Relaxed crystal structures

Si3N4 (P2/m), relaxed in r2SCAN:
{"group": "P2/m", "cell": {"a": 7.435, "b": 2.901, "c": 7.399, "beta": 101.24}, "sites": [["Si", "2m", 0.2208, 0, 0.166], ["Si", "2n", 0.1227, 0.5, 0.8054], ["Si", "2m", 0.377, 0, 0.5923], ["N", "2n", 0.2299, 0.5, 0.0385], ["N", "2m", -0.0053, 0, 0.7685], ["N", "2m", 0.3847, 0, 0.36], ["N", "2n", 0.2832, 0.5, 0.6651]]}

Si3N4 (Cmc21), relaxed in r2SCAN:
{"group": "Cmc2_1", "cell": {"a": 2.932, "b": 22.694, "c": 4.731}, "sites": [["Si", "4a", 0, 0.0389, 0], ["Si", "4a", 0, 0.5865, 0.5009], ["Si", "4a", 0, 0.7222, 0.308], ["N", "4a", 0, 0.0385, 0.3772], ["N", "4a", 0, 0.5634, 0.8569], ["N", "4a", 0, 0.6488, 0.3697], ["N", "4a", 0, 0.2399, 0.1275]]}

Si3N4 (Pbam), relaxed in r2SCAN:
{"group": "Pbam", "cell": {"a": 7.266, "b": 14.697, "c": 2.893}, "sites": [["Si", "4g", 0.7957, 0.83, 0], ["Si", "4h", 0.4341, 0.8407, 0.5], ["Si", "4g", 0.146, 0.9561, 0], ["N", "4g", 0.9118, 0.9301, 0], ["N", "4h", 0.2573, 0.92, 0.5], ["N", "4g", 0.5604, 0.8537, 0], ["N", "4h", 0.8456, 0.7693, 0.5]]}
